Relaxed structures from a DFT study of the Ga vacancy at the threading edge (a-type) dislocation in GaN (P63mc)

They can include metastable forms and reference structures, such as a clean host or a free molecule. Learned potentials proposed many of the starting structures, and made any amorphous part.

The defect in the dipole's cell (Ga339N340, charge -2), relaxed in r2SCAN:
679
Lattice="27.1054 0 -0.0001 1.511 27.6512 -0.0001 0 0 10.3674" pbc="T T T"
Ga 26.248 1.748 0
Ga 2.555 1.927 -0.001
Ga 4.121 4.73 0.001
Ga 7.869 4.744 0
Ga 19.522 7.008 0
Ga 22.721 7.033 0
Ga 25.912 7.147 -0.001
Ga 1.944 7.356 0
Ga 17.971 9.8 0.002
Ga 21.073 9.768 0.004
Ga 14.908 9.942 0.001
Ga 24.165 9.853 0.006
Ga 11.893 10.131 0.002
Ga 27.189 10.055 0.007
Ga 3.007 10.383 0.001
Ga 19.516 12.534 0.001
Ga 22.577 12.564 0.006
Ga 25.577 12.782 0.009
Ga 13.501 12.899 -0.001
Ga 1.433 13.07 0.006
Ga 10.525 13.127 0.002
Ga 4.444 13.273 0.005
Ga 7.51 13.291 0.004
Ga 23.997 15.488 0.021
Ga 26.959 15.785 0.009
Ga 12.084 15.867 0.001
Ga 2.879 15.983 0.008
Ga 9.045 16.018 0.005
Ga 5.96 16.061 0.006
Ga 25.292 18.498 0.017
Ga 1.24 18.691 0.011
Ga 10.633 18.747 0.002
Ga 4.361 18.798 0.007
Ga 7.504 18.816 0.004
Ga 18.941 21.091 0.021
Ga 26.446 21.327 0.015
Ga 2.628 21.484 0.005
Ga 9.127 21.536 0
Ga 5.885 21.553 0.002
Ga 24.521 23.896 0.008
Ga 27.929 24.088 0.001
Ga 4.188 24.233 0
Ga 26.133 26.656 0.002
Ga 2.437 26.832 0
Ga 22.38 18.15 0.052
Ga 23.112 21.109 0.086
N 17.972 9.805 1.946
N 21.076 9.771 1.948
N 24.17 9.86 1.95
N 14.904 9.954 1.948
N 11.876 10.147 1.947
N 27.204 10.071 1.95
N 3.031 10.386 1.93
N 8.941 10.421 1.928
N 5.986 10.655 1.906
N 19.517 12.536 1.935
N 22.571 12.571 1.94
N 16.502 12.703 1.94
N 25.563 12.806 1.949
N 13.508 12.919 1.945
N 1.426 13.081 1.944
N 10.53 13.139 1.941
N 4.431 13.3 1.936
N 7.522 13.319 1.935
N 21.023 15.228 1.908
N 18.053 15.426 1.923
N 15.089 15.688 1.939
N 26.948 15.803 1.949
N 12.091 15.883 1.943
N 2.87 15.997 1.946
N 9.056 16.034 1.944
N 5.961 16.072 1.946
N 19.607 18.084 1.893
N 16.728 18.435 1.922
N 25.286 18.518 1.947
N 13.709 18.618 1.939
N 7.507 18.818 1.95
N 10.634 18.754 1.946
N 15.627 21.263 1.947
N 19.523 1.533 1.962
N 16.196 1.585 1.962
N 22.862 1.579 1.964
N 12.828 1.732 1.962
N 26.253 1.726 1.964
N 2.561 1.905 1.967
N 9.431 1.914 1.965
N 5.998 2.079 1.973
N 17.882 4.276 1.959
N 21.167 4.265 1.96
N 24.476 4.338 1.962
N 14.588 4.368 1.96
N 0.732 4.497 1.965
N 11.248 4.529 1.963
N 4.167 4.708 1.973
N 7.824 4.723 1.972
N 19.523 7.005 1.955
N 22.735 7.03 1.956
N 16.32 7.069 1.955
N 25.957 7.149 1.958
N 13.12 7.212 1.956
N 2.09 7.37 1.956
N 9.893 7.413 1.955
N 5.209 7.801 1.956
N 6.779 7.809 1.956
N 23.97 15.534 1.952
N 22.288 18.262 1.96
N 1.239 18.695 1.951
N 4.362 18.799 1.951
N 18.977 21.024 1.966
N 23.212 21.151 1.972
N 26.479 21.319 1.962
N 12.369 21.429 1.951
N 2.64 21.47 1.958
N 5.891 21.541 1.956
N 9.13 21.525 1.954
N 21.036 23.668 1.969
N 17.571 23.826 1.961
N 24.547 23.903 1.967
N 14.172 24.033 1.956
N 27.941 24.067 1.962
N 4.193 24.21 1.961
N 10.826 24.193 1.958
N 7.512 24.255 1.96
N 19.357 26.462 1.965
N 22.718 26.471 1.967
N 15.964 26.61 1.962
N 26.141 26.637 1.965
N 2.44 26.805 1.964
N 12.571 26.795 1.961
N 5.833 26.956 1.966
N 9.189 26.954 1.964
Ga 20.451 19.719 2.483
Ga 17.853 0.667 2.588
Ga 21.197 0.672 2.59
Ga 14.485 0.805 2.588
Ga 24.587 0.819 2.592
Ga 0.888 0.991 2.593
Ga 11.095 0.987 2.59
Ga 4.309 1.161 2.59
Ga 7.686 1.161 2.588
Ga 16.218 3.43 2.59
Ga 19.522 3.377 2.591
Ga 22.834 3.421 2.592
Ga 12.886 3.575 2.59
Ga 26.188 3.562 2.593
Ga 2.484 3.745 2.596
Ga 9.503 3.759 2.594
Ga 5.997 3.959 2.596
Ga 17.907 6.117 2.593
Ga 21.137 6.104 2.594
Ga 14.684 6.21 2.591
Ga 24.377 6.176 2.594
Ga 0.53 6.332 2.594
Ga 11.449 6.37 2.59
Ga 3.816 6.53 2.595
Ga 8.174 6.548 2.594
Ga 19.518 8.842 2.596
Ga 16.397 8.909 2.596
Ga 22.651 8.866 2.598
Ga 25.757 8.985 2.6
Ga 13.321 9.055 2.596
Ga 1.694 9.197 2.601
Ga 10.29 9.245 2.598
Ga 4.606 9.558 2.594
Ga 7.375 9.571 2.593
Ga 17.971 11.635 2.594
Ga 21.056 11.6 2.596
Ga 24.131 11.693 2.6
Ga 14.943 11.799 2.593
Ga 27.135 11.92 2.598
Ga 11.944 12 2.593
Ga 2.995 12.209 2.598
Ga 8.969 12.244 2.595
Ga 5.981 12.412 2.596
Ga 19.498 14.349 2.589
Ga 22.574 14.388 2.598
Ga 16.503 14.541 2.586
Ga 25.539 14.657 2.598
Ga 13.53 14.77 2.59
Ga 1.41 14.918 2.598
Ga 10.53 14.974 2.593
Ga 4.431 15.108 2.599
Ga 7.501 15.126 2.597
Ga 21.034 17.003 2.569
Ga 18.083 17.249 2.577
Ga 23.864 17.409 2.591
Ga 15.161 17.539 2.584
Ga 26.859 17.647 2.599
Ga 12.134 17.724 2.59
Ga 2.823 17.825 2.597
Ga 5.938 17.897 2.596
Ga 9.055 17.86 2.594
Ga 17.188 20.236 2.556
Ga 24.849 20.334 2.569
Ga 13.943 20.447 2.576
Ga 28.144 20.522 2.587
Ga 4.28 20.629 2.591
Ga 7.506 20.65 2.59
Ga 10.723 20.586 2.586
Ga 19.261 22.872 2.585
Ga 22.871 22.894 2.585
Ga 15.815 23.095 2.58
Ga 26.281 23.14 2.584
Ga 2.544 23.302 2.589
Ga 12.461 23.266 2.583
Ga 5.861 23.377 2.589
Ga 9.155 23.363 2.587
Ga 21.042 25.548 2.586
Ga 17.63 25.679 2.582
Ga 24.469 25.721 2.59
Ga 14.228 25.873 2.585
Ga 27.877 25.898 2.59
Ga 10.85 26.038 2.587
Ga 4.164 26.051 2.59
Ga 7.51 26.101 2.588
N 20.388 19.883 4.434
N 17.911 6.124 4.546
N 21.129 6.113 4.547
N 14.708 6.213 4.545
N 24.351 6.183 4.547
N 0.449 6.325 4.544
N 11.533 6.361 4.542
N 3.56 6.492 4.525
N 8.436 6.51 4.524
N 19.515 8.838 4.54
N 16.399 8.901 4.539
N 22.644 8.861 4.541
N 13.338 9.04 4.538
N 25.741 8.972 4.541
N 1.658 9.174 4.536
N 10.331 9.223 4.535
N 4.535 9.544 4.507
N 7.45 9.558 4.506
N 17.963 11.623 4.533
N 21.055 11.588 4.535
N 24.139 11.673 4.538
N 14.936 11.781 4.535
N 27.15 11.89 4.539
N 11.94 11.979 4.537
N 2.996 12.2 4.53
N 8.976 12.237 4.528
N 5.984 12.376 4.518
N 19.496 14.334 4.52
N 22.584 14.364 4.529
N 16.495 14.523 4.525
N 25.577 14.605 4.536
N 13.52 14.747 4.535
N 1.43 14.898 4.538
N 10.523 14.96 4.535
N 4.443 15.088 4.534
N 7.496 15.107 4.533
N 21.033 16.995 4.489
N 18.091 17.238 4.501
N 23.975 17.291 4.515
N 15.163 17.516 4.529
N 26.896 17.619 4.543
N 12.131 17.709 4.537
N 2.84 17.811 4.541
N 9.052 17.849 4.54
N 5.942 17.888 4.541
N 17.178 20.24 4.515
N 24.922 20.311 4.538
N 13.938 20.446 4.538
N 28.161 20.524 4.548
N 4.286 20.634 4.548
N 10.72 20.586 4.544
N 7.506 20.653 4.546
N 15.81 23.118 4.549
N 12.457 23.283 4.548
N 9.153 23.378 4.55
N 17.85 0.697 4.556
N 21.2 0.703 4.557
N 14.48 0.838 4.552
N 24.587 0.852 4.556
N 0.887 1.024 4.557
N 11.094 1.016 4.554
N 4.314 1.197 4.561
N 7.681 1.194 4.56
N 19.521 3.397 4.552
N 22.832 3.444 4.553
N 16.219 3.45 4.551
N 12.893 3.594 4.551
N 26.179 3.584 4.554
N 2.47 3.763 4.561
N 9.518 3.773 4.559
N 5.997 4.022 4.573
N 19.239 22.927 4.557
N 22.853 22.983 4.56
N 26.288 23.172 4.556
N 2.549 23.326 4.553
N 5.863 23.394 4.551
N 21.038 25.586 4.563
N 17.621 25.723 4.55
N 24.469 25.76 4.558
N 14.223 25.904 4.55
N 27.881 25.935 4.555
N 4.169 26.083 4.556
N 7.51 26.124 4.554
N 10.844 26.065 4.553
N 21.758 19.877 4.987
Ga 4.881 7.717 5.09
Ga 7.108 7.729 5.089
Ga 19.66 18.113 5.138
Ga 18.909 21.078 5.128
Ga 23.181 21.131 5.111
Ga 16.194 1.605 5.18
Ga 19.524 1.55 5.18
Ga 22.863 1.601 5.182
Ga 26.249 1.749 5.183
Ga 12.828 1.755 5.179
Ga 2.556 1.928 5.182
Ga 9.433 1.935 5.18
Ga 5.998 2.113 5.179
Ga 17.883 4.287 5.181
Ga 21.165 4.277 5.182
Ga 14.594 4.378 5.179
Ga 24.468 4.351 5.181
Ga 0.712 4.506 5.179
Ga 11.266 4.536 5.176
Ga 4.121 4.73 5.184
Ga 7.869 4.744 5.183
Ga 19.522 7.008 5.183
Ga 22.721 7.033 5.184
Ga 16.332 7.07 5.182
Ga 25.912 7.147 5.183
Ga 13.166 7.206 5.179
Ga 1.944 7.356 5.183
Ga 10.042 7.397 5.18
Ga 17.971 9.801 5.186
Ga 21.073 9.769 5.188
Ga 14.909 9.943 5.184
Ga 24.164 9.853 5.19
Ga 11.894 10.131 5.185
Ga 27.19 10.055 5.189
Ga 3.007 10.382 5.184
Ga 8.966 10.417 5.182
Ga 5.986 10.578 5.172
Ga 19.516 12.535 5.187
Ga 22.576 12.566 5.192
Ga 16.497 12.693 5.182
Ga 25.58 12.78 5.189
Ga 13.501 12.899 5.183
Ga 1.434 13.069 5.188
Ga 10.525 13.127 5.185
Ga 4.444 13.273 5.188
Ga 7.51 13.29 5.187
Ga 21.033 15.251 5.192
Ga 18.059 15.421 5.175
Ga 24.006 15.486 5.188
Ga 15.087 15.667 5.178
Ga 26.961 15.784 5.19
Ga 12.085 15.867 5.184
Ga 2.88 15.983 5.19
Ga 9.046 16.018 5.188
Ga 5.961 16.061 5.189
Ga 22.408 18.109 5.196
Ga 16.754 18.42 5.174
Ga 25.294 18.498 5.191
Ga 13.719 18.607 5.18
Ga 1.244 18.692 5.189
Ga 10.633 18.747 5.185
Ga 4.363 18.798 5.188
Ga 7.504 18.816 5.187
Ga 15.622 21.274 5.162
Ga 26.465 21.327 5.175
Ga 12.367 21.439 5.175
Ga 2.634 21.484 5.183
Ga 9.128 21.536 5.181
Ga 5.887 21.553 5.184
Ga 21.054 23.699 5.189
Ga 17.564 23.875 5.18
Ga 24.53 23.91 5.188
Ga 14.169 24.061 5.177
Ga 27.932 24.092 5.183
Ga 4.19 24.234 5.183
Ga 10.823 24.215 5.179
Ga 7.509 24.276 5.182
Ga 19.357 26.487 5.178
Ga 22.724 26.494 5.18
Ga 15.96 26.644 5.178
Ga 26.136 26.66 5.184
Ga 2.438 26.833 5.183
Ga 12.567 26.824 5.179
Ga 5.835 26.984 5.181
Ga 9.183 26.981 5.18
N 19.524 1.532 7.145
N 16.196 1.586 7.146
N 22.861 1.577 7.148
N 12.825 1.738 7.145
N 26.253 1.726 7.148
N 9.429 1.917 7.149
N 17.883 4.277 7.143
N 21.167 4.265 7.144
N 24.475 4.337 7.145
N 14.588 4.369 7.144
N 0.731 4.497 7.148
N 11.247 4.531 7.146
N 19.524 7.006 7.139
N 22.735 7.03 7.14
N 16.321 7.071 7.139
N 25.956 7.148 7.142
N 13.12 7.212 7.14
N 2.092 7.367 7.14
N 9.893 7.413 7.138
N 5.21 7.8 7.14
N 6.779 7.809 7.14
N 17.974 9.809 7.131
N 21.076 9.774 7.132
N 24.169 9.859 7.133
N 14.904 9.954 7.132
N 11.876 10.147 7.131
N 27.208 10.061 7.132
N 3.033 10.383 7.114
N 8.941 10.42 7.112
N 5.986 10.654 7.09
N 19.522 12.55 7.12
N 22.57 12.578 7.125
N 16.501 12.702 7.123
N 25.577 12.781 7.129
N 13.507 12.917 7.128
N 1.431 13.075 7.128
N 10.53 13.138 7.125
N 4.434 13.298 7.12
N 7.523 13.317 7.119
N 21.03 15.282 7.108
N 18.047 15.424 7.106
N 24.017 15.474 7.123
N 15.085 15.684 7.122
N 26.965 15.789 7.132
N 12.088 15.88 7.127
N 2.879 15.995 7.129
N 9.056 16.032 7.128
N 5.965 16.071 7.129
N 19.583 18.118 7.052
N 22.493 18.091 7.114
N 16.702 18.441 7.113
N 25.347 18.502 7.134
N 13.694 18.619 7.124
N 1.273 18.698 7.131
N 4.375 18.8 7.133
N 7.509 18.818 7.133
N 10.628 18.754 7.13
N 18.607 21.145 7.065
N 23.471 21.183 7.079
N 15.517 21.289 7.119
N 26.564 21.338 7.132
N 12.334 21.437 7.131
N 2.668 21.478 7.138
N 5.896 21.544 7.139
N 9.122 21.529 7.136
N 17.533 23.874 7.145
N 14.154 24.049 7.139
N 27.951 24.076 7.145
N 4.197 24.215 7.144
N 10.82 24.198 7.141
N 7.511 24.258 7.143
N 19.356 26.462 7.149
N 15.953 26.626 7.144
N 26.142 26.636 7.149
N 2.443 26.808 7.147
N 12.565 26.802 7.144
N 5.833 26.959 7.149
N 9.187 26.957 7.148
N 2.561 1.906 7.15
N 5.998 2.08 7.156
N 4.167 4.708 7.157
N 7.823 4.724 7.156
N 21.033 23.642 7.161
N 24.557 23.901 7.152
N 22.718 26.465 7.151
Ga 22.133 19.95 7.573
Ga 18.076 17.25 7.744
Ga 19.92 19.937 7.695
Ga 17.855 0.668 7.772
Ga 21.196 0.669 7.773
Ga 14.48 0.815 7.772
Ga 24.587 0.818 7.776
Ga 0.888 0.993 7.777
Ga 11.092 0.992 7.774
Ga 4.309 1.163 7.774
Ga 7.685 1.163 7.772
Ga 16.219 3.432 7.774
Ga 19.523 3.377 7.775
Ga 22.834 3.42 7.776
Ga 12.884 3.578 7.774
Ga 26.188 3.562 7.777
Ga 2.484 3.746 7.78
Ga 9.502 3.76 7.778
Ga 5.996 3.96 7.78
Ga 17.908 6.118 7.776
Ga 21.136 6.104 7.777
Ga 14.684 6.211 7.775
Ga 24.376 6.175 7.778
Ga 0.53 6.332 7.777
Ga 11.449 6.371 7.774
Ga 3.817 6.529 7.779
Ga 8.175 6.548 7.777
Ga 19.519 8.843 7.78
Ga 16.399 8.911 7.779
Ga 22.65 8.867 7.782
Ga 25.757 8.983 7.784
Ga 13.322 9.055 7.78
Ga 1.697 9.191 7.785
Ga 10.29 9.245 7.781
Ga 4.607 9.556 7.778
Ga 7.376 9.57 7.777
Ga 17.976 11.642 7.777
Ga 21.056 11.604 7.78
Ga 24.13 11.693 7.783
Ga 14.943 11.798 7.777
Ga 27.145 11.905 7.783
Ga 11.944 11.998 7.777
Ga 3 12.205 7.781
Ga 8.97 12.242 7.779
Ga 5.983 12.41 7.78
Ga 19.51 14.369 7.771
Ga 22.574 14.4 7.779
Ga 16.501 14.538 7.77
Ga 25.572 14.616 7.785
Ga 13.527 14.767 7.773
Ga 1.425 14.909 7.782
Ga 10.529 14.972 7.777
Ga 4.437 15.105 7.783
Ga 7.503 15.124 7.781
Ga 21.04 17.09 7.759
Ga 24.005 17.293 7.81
Ga 15.144 17.533 7.768
Ga 26.916 17.632 7.782
Ga 12.124 17.72 7.773
Ga 2.845 17.821 7.782
Ga 5.945 17.895 7.78
Ga 9.054 17.859 7.778
Ga 17.019 20.265 7.761
Ga 25.047 20.325 7.786
Ga 13.886 20.452 7.764
Ga 28.197 20.523 7.777
Ga 4.295 20.63 7.776
Ga 10.706 20.587 7.771
Ga 7.505 20.65 7.774
Ga 19.19 22.894 7.757
Ga 22.911 22.903 7.778
Ga 15.788 23.11 7.758
Ga 26.304 23.149 7.77
Ga 2.552 23.307 7.773
Ga 12.45 23.271 7.766
Ga 5.863 23.379 7.773
Ga 9.152 23.366 7.771
Ga 21.039 25.539 7.768
Ga 17.616 25.705 7.77
Ga 24.471 25.723 7.777
Ga 14.221 25.884 7.769
Ga 27.881 25.904 7.776
Ga 10.846 26.042 7.771
Ga 4.165 26.055 7.774
Ga 7.509 26.103 7.772
N 17.85 0.697 9.739
N 21.2 0.702 9.74
N 14.48 0.837 9.737
N 24.586 0.849 9.74
N 0.887 1.023 9.741
N 11.093 1.016 9.739
N 4.314 1.196 9.745
N 7.681 1.194 9.744
N 19.521 3.397 9.736
N 22.832 3.443 9.737
N 16.219 3.45 9.735
N 12.893 3.593 9.736
N 26.179 3.583 9.738
N 2.469 3.762 9.745
N 9.517 3.773 9.743
N 17.911 6.124 9.73
N 21.129 6.112 9.731
N 14.708 6.213 9.728
N 24.351 6.182 9.73
N 0.448 6.325 9.728
N 11.533 6.361 9.726
N 3.56 6.492 9.709
N 8.436 6.51 9.707
N 19.515 8.838 9.724
N 16.399 8.901 9.723
N 22.644 8.861 9.725
N 13.338 9.04 9.722
N 25.742 8.971 9.724
N 1.658 9.174 9.721
N 10.33 9.223 9.719
N 4.534 9.544 9.691
N 7.45 9.558 9.69
N 17.963 11.622 9.716
N 21.055 11.587 9.718
N 24.139 11.673 9.721
N 14.935 11.78 9.719
N 27.149 11.891 9.725
N 11.94 11.979 9.721
N 2.995 12.2 9.714
N 8.975 12.237 9.712
N 5.983 12.376 9.702
N 19.493 14.332 9.7
N 22.589 14.361 9.708
N 16.491 14.52 9.709
N 25.572 14.609 9.726
N 13.518 14.747 9.719
N 1.429 14.898 9.723
N 10.523 14.96 9.719
N 4.443 15.088 9.718
N 7.495 15.107 9.717
N 21.04 16.997 9.671
N 18.087 17.23 9.675
N 23.957 17.299 9.738
N 15.161 17.515 9.713
N 26.894 17.618 9.726
N 12.13 17.709 9.722
N 2.838 17.811 9.727
N 9.051 17.849 9.724
N 5.941 17.888 9.725
N 20.258 19.826 9.72
N 21.805 19.856 9.687
N 17.184 20.249 9.73
N 24.894 20.31 9.742
N 13.937 20.447 9.729
N 28.152 20.524 9.738
N 4.283 20.634 9.734
N 10.72 20.587 9.73
N 7.505 20.653 9.731
N 19.233 22.919 9.734
N 22.844 22.954 9.741
N 15.807 23.117 9.73
N 26.285 23.167 9.738
N 2.547 23.325 9.737
N 12.456 23.283 9.732
N 5.862 23.394 9.735
N 9.153 23.378 9.734
N 21.037 25.588 9.743
N 17.62 25.723 9.74
N 24.465 25.751 9.743
N 14.222 25.904 9.736
N 27.879 25.932 9.74
N 4.169 26.082 9.74
N 7.509 26.124 9.738
N 10.843 26.065 9.737
N 5.997 4.022 9.757
Ga 4.881 7.717 10.274
Ga 7.108 7.729 10.273
Ga 19.651 18.07 10.35
Ga 19.525 1.55 10.365
Ga 16.194 1.605 10.363
Ga 22.863 1.6 10.366
Ga 12.828 1.755 10.364
Ga 9.433 1.935 10.364
Ga 5.998 2.112 10.363
Ga 17.883 4.287 10.365
Ga 21.165 4.277 10.366
Ga 14.594 4.378 10.362
Ga 24.468 4.351 10.365
Ga 0.711 4.506 10.363
Ga 11.266 4.536 10.36
Ga 16.332 7.069 10.365
Ga 13.165 7.206 10.363
Ga 10.042 7.397 10.364
Ga 8.966 10.417 10.366
Ga 5.986 10.578 10.356
Ga 16.496 12.691 10.366
Ga 21.034 15.248 10.356
Ga 18.056 15.417 10.356
Ga 15.086 15.667 10.363
Ga 16.756 18.416 10.355
Ga 13.72 18.606 10.365
Ga 15.627 21.277 10.36
Ga 12.368 21.44 10.364
Ga 21.053 23.703 10.359
Ga 17.564 23.87 10.36
Ga 14.17 24.06 10.361
Ga 10.823 24.215 10.363
Ga 7.509 24.275 10.366
Ga 19.357 26.488 10.362
Ga 22.724 26.494 10.364
Ga 15.959 26.643 10.364
Ga 12.567 26.823 10.364
Ga 5.834 26.983 10.365
Ga 9.183 26.98 10.364
